Relaxed structures: P-6m2 MoP(10-11) on I4/mmm Sm2O2Te(101)

6 cells of MoP(10-11) on 3 of Sm2O2Te(101), with [11-2-3] along [1-3-1]; the film is strained by −0.7% and −2.3% in the plane and +1.0% along its normal. The learned potential PET-MAD placed the film on the substrate, for up to three pairs of terminations. DFT then relaxed up to 6 Å on each side of the interface, with the rest of the substrate held and the rest of the film rigid, and the same atoms of each slab alone.

The interface (36 Mo, 30 O, 36 P, 30 Sm and 15 Te atoms), relaxed in r2SCAN+rVV10:
147
Lattice="-5.9871 -6.6445 0 5.9871 -6.6445 0 0 0 43.2" pbc="T T F"
Sm 0.001 -12.875 6.537
Sm -1.995 -6.23 6.537
Sm 1.997 -6.23 6.537
O -3.991 -5.298 6.556
O 0 -5.298 6.556
O 3.992 -5.298 6.556
Te -3.996 -8.588 7.468
Te -0.005 -8.588 7.468
Te 3.987 -8.588 7.468
O 0 -12.14 8.494
O -1.996 -5.495 8.494
O 1.996 -5.495 8.494
Sm -3.992 -4.475 8.668
Sm 0 -4.475 8.668
Sm 3.991 -4.475 8.668
Sm -1.996 -7.151 10.009
Sm 1.995 -7.151 10.009
Sm 0 -0.506 10.009
O -3.991 -6.07 10.277
O 0 -6.07 10.277
O 3.992 -6.07 10.277
Te 0 -9.693 11.161
Te -1.996 -3.048 11.161
Te 1.996 -3.048 11.161
O -1.996 -6.67 12.113
O 1.996 -6.67 12.113
O 0 -0.025 12.113
Sm -3.991 -5.586 12.454
Sm 0 -5.586 12.454
Sm 3.991 -5.586 12.454
Sm -1.996 -8.354 13.675
Sm 1.996 -8.354 13.675
Sm 0 -1.709 13.675
O -3.991 -7.269 14.017
O 0 -7.269 14.017
O 3.991 -7.269 14.017
Te 0 -10.892 14.968
Te -1.996 -4.247 14.968
Te 1.996 -4.247 14.968
O -1.996 -7.869 15.92
O 1.996 -7.869 15.92
O 0 -1.224 15.92
Sm -3.991 -6.785 16.262
Sm 0 -6.785 16.262
Sm 3.991 -6.785 16.262
Sm -1.996 -9.553 17.482
Sm 1.996 -9.553 17.482
Sm 0 -2.908 17.482
O -3.991 -8.468 17.824
O 0 -8.468 17.824
O 3.991 -8.468 17.824
Te 0 -12.09 18.776
Te -1.996 -5.446 18.776
Te 1.996 -5.446 18.776
O -1.96 -9.085 19.709
O 2.004 -9.037 19.712
O -0.022 -2.355 19.727
Sm -3.954 -8.002 20.05
Sm 0.003 -7.916 19.99
Sm 3.963 -7.934 20.013
Sm -0.08 -4.144 21.229
Sm 2.039 -10.687 21.41
Sm -1.882 -10.58 21.453
O 2.007 -3.073 21.511
O 0.101 -9.564 21.567
O -2.039 -2.929 21.562
Te -2.057 -6.546 22.334
Te 2.328 -6.311 22.868
O -0.166 -3.806 23.414
Sm 0.142 -8.522 23.604
O -1.742 -9.768 23.7
O 1.922 -10 23.755
Te -5.626 -6.817 23.759
Sm 1.901 -3.007 23.762
Sm -1.907 -2.482 23.809
Mo 1.826 -10.201 25.911
Mo -1.392 -9.114 26.058
P -0.399 -6.936 26.077
Mo 4.796 -6.814 26.143
Mo 1.71 -5.793 26.059
P -3.243 -5.738 26.146
Mo -1.129 -4.668 26.117
P -0.353 -11.236 26.245
P 2.686 -7.962 26.21
Mo -4.266 -7.873 26.206
P -0.351 -2.42 26.279
P 2.514 -3.558 26.379
Mo 0.872 -8.036 28.049
Mo -2.094 -6.913 28.081
Mo -5.082 -5.75 28.081
Mo 3.887 -4.703 28.111
Mo -2.098 -2.464 28.101
Mo 0.887 -3.569 28.153
P 1.768 -10.21 28.414
P -1.246 -9.124 28.444
P 1.751 -5.829 28.439
P -4.219 -7.979 28.536
P 4.775 -6.899 28.503
P -1.236 -4.698 28.459
Mo 0.045 -10.211 30.209
Mo -2.933 -9.107 30.239
Mo 3.037 -6.901 30.216
Mo 0.055 -5.793 30.214
Mo -2.954 -4.671 30.21
Mo 0.053 -1.354 30.231
P 0.911 -8.011 30.527
P -2.073 -6.888 30.543
P -5.076 -5.777 30.549
P 3.903 -4.686 30.555
P 0.92 -3.584 30.578
P -2.085 -2.47 30.551
Mo 2.201 -9.087 32.325
Mo -0.792 -7.98 32.325
Mo -3.786 -6.872 32.325
Mo 5.195 -5.765 32.325
Mo 2.201 -4.657 32.325
Mo -0.792 -3.55 32.325
P 0.067 -10.197 32.684
P -2.927 -9.09 32.684
P 3.06 -6.875 32.684
P 0.067 -5.768 32.684
P -2.927 -4.66 32.684
P 0.067 -1.338 32.684
Mo 1.35 -11.301 34.429
Mo -1.643 -10.194 34.429
Mo 4.344 -7.979 34.429
Mo 1.35 -6.871 34.429
Mo -1.643 -5.764 34.429
Mo 1.35 -2.442 34.429
P 2.205 -9.101 34.797
P -0.788 -7.994 34.797
P -3.782 -6.887 34.797
P 5.199 -5.779 34.797
P 2.205 -4.672 34.797
P -0.788 -3.564 34.797
Mo 0.476 -9.15 36.439
Mo -2.517 -8.042 36.439
Mo -5.511 -6.935 36.439
Mo 3.47 -5.827 36.439
Mo 0.476 -4.72 36.439
Mo -2.517 -3.613 36.439
P 1.354 -11.356 36.962
P -1.639 -10.248 36.962
P 4.348 -8.033 36.962
P 1.354 -6.926 36.962
P -1.639 -5.818 36.962
P 1.354 -2.496 36.962

The strained slab of P-6m2 MoP(10-11) alone (36 Mo and 36 P atoms), relaxed in r2SCAN+rVV10:
72
Lattice="-5.9871 -6.6445 0 5.9871 -6.6445 0 0 0 24" pbc="T T F"
P -0.359 -11.324 6.543
P 2.634 -8.002 6.542
P -0.36 -6.894 6.543
P -3.354 -5.787 6.542
P 2.633 -3.572 6.545
P -0.361 -2.464 6.543
Mo 1.757 -10.221 6.608
Mo -1.237 -9.114 6.607
Mo -4.232 -8.006 6.607
Mo 4.749 -6.898 6.608
Mo 1.756 -5.792 6.607
Mo -1.238 -4.684 6.607
Mo 0.888 -8.056 8.572
Mo -2.106 -6.949 8.572
Mo -5.099 -5.842 8.572
Mo 3.882 -4.734 8.572
Mo 0.888 -3.627 8.572
Mo -2.105 -2.519 8.572
P 1.761 -10.264 8.913
P -1.232 -9.157 8.913
P -4.226 -8.05 8.913
P 4.755 -6.942 8.913
P 1.761 -5.835 8.912
P -1.232 -4.728 8.913
Mo 0.037 -10.28 10.678
Mo -2.956 -9.172 10.678
Mo 3.031 -6.958 10.678
Mo 0.037 -5.85 10.678
Mo -2.956 -4.743 10.678
Mo 0.037 -1.421 10.678
P 0.902 -8.069 11.004
P -2.092 -6.962 11.005
P -5.085 -5.854 11.005
P 3.896 -4.747 11.005
P 0.902 -3.639 11.005
P -2.091 -2.532 11.005
Mo 2.186 -9.162 12.782
Mo -0.808 -8.054 12.782
Mo -3.801 -6.947 12.782
Mo 5.18 -5.84 12.782
Mo 2.186 -4.732 12.782
Mo -0.808 -3.625 12.782
P 0.052 -10.272 13.141
P -2.942 -9.164 13.141
P 3.045 -6.95 13.141
P 0.052 -5.842 13.141
P -2.942 -4.735 13.141
P 0.052 -1.413 13.141
Mo 1.335 -11.376 14.886
Mo -1.659 -10.268 14.886
Mo 4.329 -8.053 14.886
Mo 1.335 -6.946 14.886
Mo -1.659 -5.839 14.886
Mo 1.335 -2.516 14.886
P 2.19 -9.176 15.254
P -0.803 -8.069 15.254
P -3.797 -6.961 15.254
P 5.184 -5.854 15.254
P 2.19 -4.747 15.254
P -0.803 -3.639 15.254
Mo 0.461 -9.225 16.896
Mo -2.532 -8.117 16.896
Mo -5.526 -7.01 16.896
Mo 3.455 -5.902 16.896
Mo 0.461 -4.795 16.896
Mo -2.532 -3.687 16.896
P 1.339 -11.43 17.42
P -1.654 -10.323 17.42
P 4.333 -8.108 17.42
P 1.339 -7.001 17.42
P -1.654 -5.893 17.42
P 1.339 -2.571 17.42
